Relaxed structures: I-42d CuAlSe2(110) on P31c Si3N4(10-10)

2 cells of CuAlSe2(110) on 2 of Si3N4(10-10), with [1-10] along [1-210]; the film is strained by +1.9% and −1.8% in the plane and −0.4% along its normal. The learned potential PET-MAD placed the film on the substrate, for up to three pairs of terminations. DFT then relaxed up to 6 Å on each side of the interface, with the rest of the substrate held and the rest of the film rigid, and the same atoms of each slab alone.

The interface (24 Al, 24 Cu, 96 N, 48 Se and 72 Si atoms), relaxed in r2SCAN+rVV10:
264
Lattice="0 7.7442 0 -11.2272 0 0 0 0 57.6" pbc="T T F"
Si -5.657 0.753 7.211
Si -0.044 0.753 7.211
N -9.63 1.053 7.353
N -4.016 1.053 7.353
N -9.039 3.832 7.488
N -3.425 3.832 7.488
N -6.952 1.631 7.683
N -1.338 1.631 7.683
N -11.148 6.882 7.703
N -5.534 6.882 7.703
Si -8.588 2.337 7.835
Si -2.974 2.337 7.835
N -8.276 6.314 8.06
N -2.663 6.314 8.06
Si -9.547 7.311 8.314
Si -3.933 7.311 8.314
Si -8.569 4.718 8.803
Si -2.955 4.718 8.803
Si -6.773 6.425 8.822
Si -1.159 6.425 8.822
Si -6.821 1.581 9.502
Si -1.208 1.581 9.502
N -6.881 4.861 9.499
N -1.267 4.861 9.499
N -8.334 2.305 9.652
N -2.721 2.305 9.652
N -11.06 2.429 9.99
N -5.447 2.429 9.99
N -9.642 7.73 9.983
N -6.766 7.704 9.997
N -4.028 7.73 9.983
N -1.152 7.704 9.997
N -9.76 4.974 10.117
N -4.146 4.974 10.117
Si -5.645 4.106 10.428
Si -0.031 4.106 10.428
Si -9.627 1.611 10.514
Si -4.014 1.611 10.514
Si -9.611 6.413 11.067
Si -3.997 6.413 11.067
Si -6.785 7.4 11.669
Si -1.172 7.4 11.669
N -11.004 6.506 12.088
N -8.209 6.502 12.065
N -5.39 6.506 12.088
N -2.595 6.502 12.065
N -9.697 1.687 12.236
N -4.083 1.687 12.236
N -5.929 3.872 12.16
N -0.316 3.872 12.16
N -6.89 1.158 12.541
N -1.277 1.158 12.541
Si -5.615 2.301 12.811
Si -0.001 2.301 12.811
Si -5.615 5.221 13.195
Si -0.001 5.221 13.195
Si -8.422 1.349 13.361
Si -2.808 1.349 13.361
Si -8.422 6.173 13.745
Si -2.808 6.173 13.745
N -9.697 5.03 14.015
N -4.083 5.03 14.015
N -6.89 5.559 14.321
N -1.277 5.559 14.321
N -8.736 0 14.396
N -3.123 0 14.396
N -8.203 2.628 14.519
N -2.589 2.628 14.519
N -11.009 2.664 14.498
N -5.396 2.664 14.498
Si -9.587 3.558 14.932
Si -3.973 3.558 14.932
Si -6.78 2.557 15.51
Si -1.166 2.557 15.51
Si -8.422 0.222 16.082
Si -2.808 0.222 16.082
Si -6.78 5.501 16.053
Si -1.166 5.501 16.053
N -6.89 1.028 16.326
N -1.277 1.028 16.326
N -9.584 3.872 16.631
N -6.777 3.872 16.631
N -3.97 3.872 16.631
N -1.163 3.872 16.631
N -8.203 6.324 16.61
N -2.589 6.324 16.61
N -11.009 6.324 16.652
N -5.396 6.324 16.652
N -9.697 1.028 16.937
N -4.083 1.028 16.937
Si -5.615 0.222 17.181
Si -0.001 0.222 17.181
Si -9.587 5.501 17.21
Si -3.973 5.501 17.21
Si -9.587 2.557 17.753
Si -3.973 2.557 17.753
Si -6.78 3.558 18.331
Si -1.166 3.558 18.331
N -11.009 2.628 18.744
N -5.396 2.628 18.744
N -8.203 2.664 18.765
N -2.589 2.664 18.765
N -5.929 0 18.867
N -0.316 0 18.867
N -9.697 5.559 18.942
N -4.083 5.559 18.942
N -6.89 5.03 19.247
N -1.277 5.03 19.247
Si -5.615 6.173 19.518
Si -0.001 6.173 19.518
Si -5.615 1.349 19.902
Si -0.001 1.349 19.902
Si -8.422 5.221 20.068
Si -2.808 5.221 20.068
Si -8.422 2.301 20.452
Si -2.808 2.301 20.452
N -9.697 1.158 20.722
N -4.083 1.158 20.722
N -6.895 1.681 21.028
N -1.273 1.704 21.018
N -8.727 3.875 21.117
N -3.11 3.877 21.117
N -11.003 6.513 21.2
N -8.19 6.496 21.228
N -5.396 6.523 21.205
N -2.58 6.496 21.22
Si -9.582 7.421 21.614
Si -3.973 7.418 21.634
Si -6.771 6.435 22.239
Si -1.161 6.428 22.216
Si -1.178 1.657 22.746
Si -6.785 1.641 22.766
Si -8.408 4.103 22.81
Si -2.807 4.097 22.814
N -6.892 4.924 23.095
N -1.279 4.922 23.103
N -9.595 0.006 23.289
N -1.157 0.031 23.287
N -2.606 2.447 23.322
N -8.213 2.455 23.326
N -5.413 2.495 23.341
N -3.985 7.725 23.317
N -6.77 0.015 23.358
N -11.028 2.494 23.367
N -9.665 4.899 23.713
N -4.042 4.888 23.723
Si -9.615 1.628 23.858
Si -4.019 1.616 23.864
Si -11.223 4.117 23.974
Si -5.613 4.123 23.992
Si -3.979 6.436 24.517
Si -9.594 6.468 24.456
Si -1.149 7.457 24.973
Si -6.742 7.372 25.064
N -11.042 6.521 25.348
N -5.422 6.42 25.413
N -9.749 1.585 25.607
N -4.157 1.556 25.593
N -5.97 3.774 25.642
N -8.327 6.844 25.559
N -2.658 6.846 25.563
N -0.283 3.818 25.698
N -1.282 1.136 25.974
N -6.915 1.069 26.1
Si -0.009 2.223 26.25
Si -5.631 2.225 26.257
Si -8.574 0.615 26.419
Si -2.916 0.662 26.434
Al -0.045 5.317 26.642
Cu -5.541 5.135 26.846
Se -10.501 2.485 28.481
Se -5.052 2.681 28.47
Cu -9.454 0.362 28.609
Se -10.305 5.938 28.649
Al -3.74 0.632 28.672
Se -4.941 6.308 28.761
Se -7.889 4.347 30.344
Se -2.207 4.398 30.303
Cu -0.741 6.325 30.27
Se -7.827 0.507 30.443
Cu -6.445 2.496 30.392
Al -0.81 2.472 30.385
Se -2.179 0.51 30.495
Al -6.511 6.205 30.527
Se -10.628 2.518 32.349
Al -3.533 4.437 32.31
Cu -9.128 4.465 32.311
Al -9.237 0.576 32.383
Cu -3.635 0.553 32.409
Se -5.005 2.508 32.358
Se -5 6.342 32.416
Se -10.629 6.365 32.382
Se -7.816 0.569 34.33
Se -2.205 0.557 34.339
Al -6.398 2.5 34.335
Cu -0.786 2.498 34.336
Se -7.819 4.429 34.339
Se -2.203 4.441 34.33
Cu -6.4 6.37 34.336
Al -0.784 6.372 34.335
Cu -9.207 0.564 36.296
Al -3.591 0.564 36.298
Se -10.624 2.506 36.304
Se -5.012 2.492 36.296
Al -9.204 4.436 36.298
Cu -3.593 4.436 36.296
Se -10.626 6.364 36.296
Se -5.01 6.378 36.304
Se -7.819 0.557 38.267
Se -2.203 0.569 38.257
Cu -6.4 2.498 38.264
Al -0.784 2.5 38.263
Se -7.816 4.441 38.257
Se -2.205 4.429 38.267
Al -6.398 6.372 38.263
Cu -0.786 6.37 38.264
Al -9.204 0.564 40.226
Cu -3.593 0.564 40.224
Se -10.626 2.492 40.223
Se -5.01 2.506 40.232
Cu -9.207 4.436 40.224
Al -3.591 4.436 40.226
Se -10.624 6.378 40.232
Se -5.012 6.364 40.223
Se -7.816 0.569 42.185
Se -2.205 0.557 42.194
Al -6.398 2.5 42.19
Cu -0.786 2.498 42.191
Se -7.819 4.429 42.194
Se -2.203 4.441 42.185
Cu -6.4 6.37 42.191
Al -0.784 6.372 42.19
Cu -9.207 0.564 44.151
Al -3.591 0.564 44.154
Se -10.624 2.506 44.16
Se -5.012 2.492 44.151
Al -9.204 4.436 44.154
Cu -3.593 4.436 44.151
Se -10.626 6.364 44.151
Se -5.01 6.378 44.16
Se -7.825 0.561 46.101
Se -2.159 0.581 46.101
Al -0.76 2.536 46.127
Se -2.211 4.433 46.101
Se -7.772 4.453 46.101
Al -6.373 6.408 46.127
Cu -6.373 2.483 46.194
Cu -0.759 6.355 46.194
Se -10.53 2.547 48.02
Se -4.916 6.419 48.02
Al -9.232 0.527 48.074
Se -4.915 2.397 48.102
Al -3.618 4.399 48.074
Se -10.529 6.269 48.102
Cu -3.208 0.487 48.285
Cu -8.821 4.359 48.285
Cu -1.2 2.417 49.389
Al -6.907 2.663 49.364
Cu -6.814 6.289 49.389
Al -1.294 6.535 49.364
Se -7.877 0.606 50.011
Se -2.264 4.478 50.011
Se -2.194 0.602 50.425
Se -7.808 4.474 50.425

The strained slab of I-42d CuAlSe2(110) alone (24 Al, 24 Cu and 48 Se atoms), relaxed in r2SCAN+rVV10:
96
Lattice="0 7.7442 0 -11.2272 0 0 0 0 35.84" pbc="T T F"
Se -5.072 2.466 6.73
Se -10.685 6.338 6.73
Se -10.738 2.474 7.13
Se -5.124 6.346 7.13
Cu -9.683 0.416 7.747
Cu -4.069 4.288 7.747
Al -4.162 0.661 7.806
Al -9.776 4.533 7.806
Cu -6.088 2.345 8.867
Cu -0.474 6.217 8.867
Se -2.162 0.384 9.057
Se -7.79 0.534 9.132
Al -0.862 2.39 9.075
Se -7.775 4.256 9.057
Se -2.177 4.406 9.132
Al -6.475 6.263 9.075
Al -9.241 0.526 11.039
Cu -3.623 0.473 10.968
Cu -9.236 4.345 10.968
Al -3.627 4.398 11.039
Se -10.693 2.429 11.055
Se -5.028 2.442 11.053
Se -10.642 6.314 11.053
Se -5.08 6.301 11.055
Se -7.873 0.499 13.003
Se -2.262 0.486 13.012
Al -6.454 2.43 13.008
Cu -0.843 2.428 13.009
Se -7.876 4.358 13.012
Se -2.26 4.371 13.003
Cu -6.457 6.3 13.009
Al -0.841 6.302 13.008
Cu -9.264 0.493 14.97
Al -3.647 0.493 14.972
Se -10.681 2.435 14.978
Se -5.069 2.422 14.969
Al -9.261 4.365 14.972
Cu -3.65 4.365 14.97
Se -10.682 6.294 14.969
Se -5.067 6.307 14.978
Se -7.876 0.486 16.94
Se -2.26 0.499 16.931
Cu -6.457 2.428 16.937
Al -0.841 2.43 16.936
Se -7.873 4.371 16.931
Se -2.262 4.358 16.94
Al -6.454 6.302 16.936
Cu -0.843 6.3 16.937
Al -9.261 0.493 18.899
Cu -3.65 0.493 18.897
Se -10.682 2.422 18.897
Se -5.067 2.435 18.905
Cu -9.264 4.365 18.897
Al -3.647 4.365 18.899
Se -10.681 6.307 18.905
Se -5.069 6.294 18.897
Se -7.873 0.499 20.858
Se -2.262 0.486 20.868
Al -6.454 2.43 20.864
Cu -0.843 2.428 20.864
Se -7.876 4.358 20.868
Se -2.26 4.371 20.858
Cu -6.457 6.3 20.864
Al -0.841 6.302 20.864
Cu -9.264 0.493 22.825
Al -3.647 0.493 22.827
Se -10.681 2.435 22.833
Se -5.069 2.422 22.824
Al -9.261 4.365 22.827
Cu -3.65 4.365 22.825
Se -10.682 6.294 22.824
Se -5.067 6.307 22.833
Se -7.882 0.491 24.775
Se -2.215 0.51 24.774
Al -0.817 2.465 24.8
Se -7.829 4.383 24.774
Se -2.268 4.363 24.775
Al -6.43 6.337 24.8
Cu -6.429 2.412 24.867
Cu -0.816 6.285 24.867
Al -9.288 0.456 26.748
Se -10.587 2.477 26.694
Al -3.675 4.328 26.748
Se -4.973 6.349 26.694
Se -4.972 2.326 26.775
Se -10.586 6.198 26.775
Cu -3.264 0.416 26.958
Cu -8.878 4.288 26.958
Al -6.964 2.593 28.037
Al -1.35 6.465 28.037
Cu -1.257 2.346 28.062
Cu -6.871 6.218 28.062
Se -7.934 0.535 28.684
Se -2.32 4.407 28.684
Se -2.251 0.531 29.098
Se -7.864 4.403 29.098

The interface (24 Al, 24 Cu, 96 N, 48 Se and 72 Si atoms), relaxed in r2SCAN+rVV10:
264
Lattice="0 7.7442 0 -11.2272 0 0 0 0 57.6" pbc="T T F"
N -10.384 6.242 7.121
N -4.771 6.242 7.121
N -9.709 1.291 7.304
N -4.096 1.291 7.304
N -8.443 3.973 7.702
N -2.829 3.973 7.702
Si -10.549 0.008 7.811
Si -4.936 0.008 7.811
Si -9.388 5.329 8.003
Si -3.775 5.329 8.003
Si -9.474 2.566 8.313
Si -3.86 2.566 8.313
Si -7.068 3.574 8.971
Si -1.454 3.574 8.971
N -11.09 2.799 9.208
N -5.476 2.799 9.208
N -5.782 0 9.354
N -0.168 0 9.354
N -8.212 2.407 9.511
N -2.599 2.407 9.511
N -9.683 5.553 9.677
N -4.07 5.553 9.677
N -6.954 5.07 9.876
N -1.34 5.07 9.876
Si -5.631 6.179 10.131
Si -0.017 6.179 10.131
Si -5.647 1.431 10.399
Si -0.034 1.431 10.399
Si -8.431 5.232 10.794
Si -2.817 5.232 10.794
Si -8.442 2.238 11.16
Si -2.828 2.238 11.16
N -9.784 1.181 11.373
N -4.171 1.181 11.373
N -6.88 1.651 11.66
N -1.266 1.651 11.66
N -8.733 3.848 11.764
N -3.12 3.848 11.764
N -11.046 6.541 11.819
N -5.433 6.541 11.819
N -8.233 6.516 11.913
N -2.62 6.516 11.913
Si -9.64 7.454 12.275
Si -4.027 7.454 12.275
Si -6.78 6.429 12.86
Si -1.166 6.429 12.86
Si -6.78 1.629 13.404
Si -1.166 1.629 13.404
Si -8.422 4.094 13.432
Si -2.808 4.094 13.432
N -6.89 4.9 13.677
N -1.277 4.9 13.677
N -9.584 0 13.982
N -6.777 0 13.982
N -3.97 0 13.982
N -1.163 0 13.982
N -11.009 2.452 14.003
N -8.203 2.452 13.961
N -5.396 2.452 14.003
N -2.589 2.452 13.961
N -9.697 4.9 14.287
N -4.083 4.9 14.287
Si -5.615 4.094 14.531
Si -0.001 4.094 14.531
Si -9.587 1.629 14.56
Si -3.973 1.629 14.56
Si -9.587 6.429 15.103
Si -3.973 6.429 15.103
Si -6.78 7.431 15.681
Si -1.166 7.431 15.681
N -11.009 6.5 16.095
N -8.203 6.536 16.116
N -5.396 6.5 16.095
N -2.589 6.536 16.116
N -5.929 3.872 16.217
N -0.316 3.872 16.217
N -9.697 1.687 16.293
N -4.083 1.687 16.293
N -6.89 1.158 16.598
N -1.277 1.158 16.598
Si -5.615 2.301 16.868
Si -0.001 2.301 16.868
Si -5.615 5.221 17.252
Si -0.001 5.221 17.252
Si -8.422 1.349 17.418
Si -2.808 1.349 17.418
Si -8.422 6.173 17.802
Si -2.808 6.173 17.802
N -9.697 5.03 18.072
N -4.083 5.03 18.072
N -6.89 5.559 18.378
N -1.277 5.559 18.378
N -8.736 0 18.453
N -3.123 0 18.453
N -8.203 2.628 18.576
N -2.589 2.628 18.576
N -11.009 2.664 18.555
N -5.396 2.664 18.555
Si -9.587 3.558 18.989
Si -3.973 3.558 18.989
Si -6.78 2.557 19.567
Si -1.166 2.557 19.567
Si -8.422 0.222 20.139
Si -2.808 0.222 20.139
Si -6.78 5.501 20.11
Si -1.166 5.501 20.11
N -6.89 1.028 20.383
N -1.277 1.028 20.383
N -9.584 3.872 20.688
N -6.777 3.872 20.688
N -3.97 3.872 20.688
N -1.163 3.872 20.688
N -11.009 6.324 20.709
N -8.203 6.324 20.668
N -5.396 6.324 20.709
N -2.589 6.324 20.668
N -9.697 1.028 20.994
N -4.083 1.028 20.994
Si -5.615 0.222 21.238
Si -0.001 0.222 21.238
Si -9.587 5.501 21.267
Si -3.973 5.501 21.267
Si -9.583 2.565 21.801
Si -3.977 2.558 21.814
Si -6.771 3.581 22.395
Si -1.186 3.577 22.389
N -11.028 2.638 22.739
N -5.398 2.628 22.808
N -8.209 2.724 22.832
N -2.597 2.666 22.837
N -5.91 0.001 22.909
N -0.349 7.719 22.902
N -9.751 5.496 23.016
N -4.094 5.508 23.018
N -6.909 5.044 23.321
N -1.321 5.015 23.353
Si -5.611 6.176 23.565
Si -0.047 6.161 23.61
Si -11.216 1.354 23.858
Si -5.59 1.333 23.956
Si -8.466 5.176 24.149
Si -2.85 5.179 24.208
Si -8.391 2.309 24.501
Si -2.764 2.28 24.52
N -9.67 1.164 24.579
N -4.056 1.165 24.798
N -1.186 1.718 25.034
N -6.874 1.643 25.071
N -8.31 6.555 25.168
N -5.426 6.606 25.228
N -8.616 3.841 25.301
N -3.086 3.795 25.273
N -2.664 6.473 25.343
N -11.091 6.577 25.296
Si -9.663 7.506 25.597
Si -4.003 7.455 25.744
Si -6.902 6.513 26.122
Si -1.249 6.42 26.391
Si -0.871 1.466 26.71
Si -6.798 1.455 26.795
Si -2.613 3.927 26.943
Si -7.979 4.018 26.947
N -6.831 5.186 27.131
N -1.299 4.968 27.213
N -6.9 7.654 27.342
N -1.415 0.021 27.366
Se -9.863 0.944 27.556
N -1.779 2.548 27.658
N -7.417 2.647 27.683
Se -4.285 0.394 28.152
Al -6.074 6.288 28.446
Cu -5.542 2.497 28.506
Se -4.158 4.422 28.585
Se -9.625 4.641 28.596
Al -0.768 3.962 28.69
Al -2.024 0.833 28.947
Cu -10.492 6.882 28.962
Se -1.195 6.455 30.356
Cu -2.628 4.378 30.475
Se -1.149 2.451 30.551
Al -8.24 4.33 30.635
Se -6.802 2.412 30.654
Se -6.796 6.23 30.671
Cu -8.022 0.434 30.96
Se -3.867 0.601 32.289
Al -11.188 6.376 32.437
Se -9.752 0.555 32.499
Cu -11.082 2.523 32.542
Se -4.044 4.449 32.467
Se -9.721 4.458 32.488
Al -5.324 2.369 32.592
Cu -5.28 6.524 32.663
Al -8.307 0.569 34.438
Cu -2.691 0.571 34.439
Se -6.888 2.5 34.433
Se -1.272 2.513 34.442
Cu -8.305 4.443 34.439
Al -2.693 4.441 34.438
Se -6.886 6.385 34.442
Se -1.275 6.372 34.433
Se -9.693 0.577 36.399
Se -4.081 0.563 36.408
Al -11.114 2.505 36.402
Cu -5.498 2.506 36.4
Se -9.695 4.435 36.408
Se -4.079 4.449 36.399
Cu -11.111 6.378 36.4
Al -5.5 6.377 36.402
Cu -8.305 0.571 38.367
Al -2.693 0.569 38.366
Se -6.886 2.513 38.37
Se -1.275 2.5 38.361
Al -8.307 4.441 38.366
Cu -2.691 4.443 38.367
Se -6.888 6.372 38.361
Se -1.272 6.385 38.37
Se -9.695 0.563 40.335
Se -4.079 0.577 40.327
Cu -11.111 2.506 40.327
Al -5.5 2.505 40.329
Se -9.693 4.449 40.327
Se -4.081 4.435 40.335
Al -11.114 6.377 40.329
Cu -5.498 6.378 40.327
Al -8.307 0.569 42.294
Cu -2.691 0.571 42.294
Se -6.888 2.5 42.288
Se -1.272 2.513 42.298
Cu -8.305 4.443 42.294
Al -2.693 4.441 42.294
Se -6.886 6.385 42.298
Se -1.275 6.372 42.288
Se -9.693 0.577 44.254
Se -4.081 0.563 44.263
Al -11.114 2.505 44.257
Cu -5.498 2.506 44.255
Se -9.695 4.435 44.263
Se -4.079 4.449 44.254
Cu -11.111 6.378 44.255
Al -5.5 6.377 44.257
Al -2.718 0.533 46.23
Se -6.88 2.508 46.205
Se -1.319 2.488 46.204
Al -8.331 4.405 46.23
Se -6.933 6.36 46.204
Se -1.266 6.38 46.205
Cu -8.332 0.586 46.297
Cu -2.718 4.458 46.297
Se -4.175 0.522 48.124
Se -9.788 4.394 48.124
Se -9.79 0.672 48.205
Al -5.473 2.542 48.178
Se -4.176 4.545 48.205
Al -11.087 6.414 48.178
Cu -0.27 2.582 48.388
Cu -5.884 6.455 48.388
Al -7.798 0.406 49.467
Cu -2.277 0.652 49.492
Al -2.184 4.278 49.467
Cu -7.891 4.525 49.492
Se -6.828 2.464 50.114
Se -1.214 6.336 50.114
Se -1.284 2.467 50.528
Se -6.897 6.34 50.528
